Relaxed crystal structures

Y2SeO6 (P212121), relaxed in r2SCAN:
{"group": "P2_12_12_1", "cell": {"a": 5.164, "b": 8.896, "c": 9.633}, "sites": [["Y", "4a", 0.0268, 0.1028, 0.4583], ["Y", "4a", 0.0365, 0.2178, 0.8632], ["Se", "4a", 0.044, 0.4941, 0.357], ["O", "4a", 0.0673, 0.8525, 0.0242], ["O", "4a", 0.156, 0.9419, 0.2833], ["O", "4a", 0.1925, 0.6359, 0.8237], ["O", "4a", 0.1768, 0.6324, 0.2465], ["O", "4a", 0.2201, 0.1102, 0.0695], ["O", "4a", 0.2422, 0.583, 0.4934]]}

Y2SO6 (P212121), relaxed in r2SCAN:
{"group": "P2_12_12_1", "cell": {"a": 5.067, "b": 8.713, "c": 9.363}, "sites": [["Y", "4a", 0.0315, 0.1027, 0.4545], ["Y", "4a", 0.0353, 0.2187, 0.8602], ["S", "4a", 0.0461, 0.4933, 0.3622], ["O", "4a", 0.0536, 0.8596, 0.0206], ["O", "4a", 0.1471, 0.9371, 0.2662], ["O", "4a", 0.2049, 0.6288, 0.8253], ["O", "4a", 0.1612, 0.6253, 0.2571], ["O", "4a", 0.2106, 0.1072, 0.0685], ["O", "4a", 0.2363, 0.5784, 0.4927]]}

Sc2SeO6 (P212121), relaxed in r2SCAN:
{"group": "P2_12_12_1", "cell": {"a": 4.893, "b": 8.508, "c": 9.222}, "sites": [["Sc", "4a", 0.0164, 0.1037, 0.4611], ["Sc", "4a", 0.0434, 0.2166, 0.8667], ["Se", "4a", 0.0389, 0.4943, 0.3515], ["O", "4a", 0.0931, 0.8453, 0.0312], ["O", "4a", 0.1614, 0.9472, 0.3003], ["O", "4a", 0.18, 0.6403, 0.8209], ["O", "4a", 0.1886, 0.6393, 0.2406], ["O", "4a", 0.2347, 0.1163, 0.0736], ["O", "4a", 0.2372, 0.5809, 0.4987]]}

Sc2TeO6 (P212121), relaxed in r2SCAN:
{"group": "P2_12_12_1", "cell": {"a": 4.806, "b": 8.772, "c": 10.143}, "sites": [["Sc", "4a", -0.0011, 0.143, 0.4025], ["Sc", "4a", -0.0028, 0.1874, 0.8526], ["Te", "4a", 0.002, 0.5022, 0.374], ["O", "4a", 0.2173, 0.8411, 0.0507], ["O", "4a", 0.2211, 0.9946, 0.2834], ["O", "4a", 0.2672, 0.6632, 0.8112], ["O", "4a", 0.2256, 0.6495, 0.2846], ["O", "4a", 0.2224, 0.1573, 0.0455], ["O", "4a", 0.2119, 0.515, 0.5346]]}

Sc2SeO6 (P212121), relaxed in r2SCAN:
{"group": "P2_12_12_1", "cell": {"a": 4.808, "b": 8.507, "c": 9.754}, "sites": [["Sc", "4a", -0.0044, 0.1402, 0.4063], ["Sc", "4a", -0.0011, 0.1903, 0.8498], ["Se", "4a", 0, 0.5025, 0.3749], ["O", "4a", 0.2081, 0.848, 0.0533], ["O", "4a", 0.212, 0.9947, 0.2762], ["O", "4a", 0.2754, 0.6557, 0.8169], ["O", "4a", 0.212, 0.643, 0.29], ["O", "4a", 0.2155, 0.1506, 0.048], ["O", "4a", 0.1965, 0.5159, 0.5305]]}

Sc2SO6 (P212121), relaxed in r2SCAN:
{"group": "P2_12_12_1", "cell": {"a": 4.799, "b": 8.331, "c": 8.935}, "sites": [["Sc", "4a", 0.0233, 0.1029, 0.459], ["Sc", "4a", 0.0438, 0.2165, 0.8656], ["S", "4a", 0.0433, 0.4937, 0.3543], ["O", "4a", 0.0779, 0.8523, 0.0317], ["O", "4a", 0.1483, 0.9425, 0.2867], ["O", "4a", 0.191, 0.6335, 0.8211], ["O", "4a", 0.1762, 0.6321, 0.2484], ["O", "4a", 0.224, 0.1121, 0.0749], ["O", "4a", 0.2322, 0.5769, 0.4957]]}
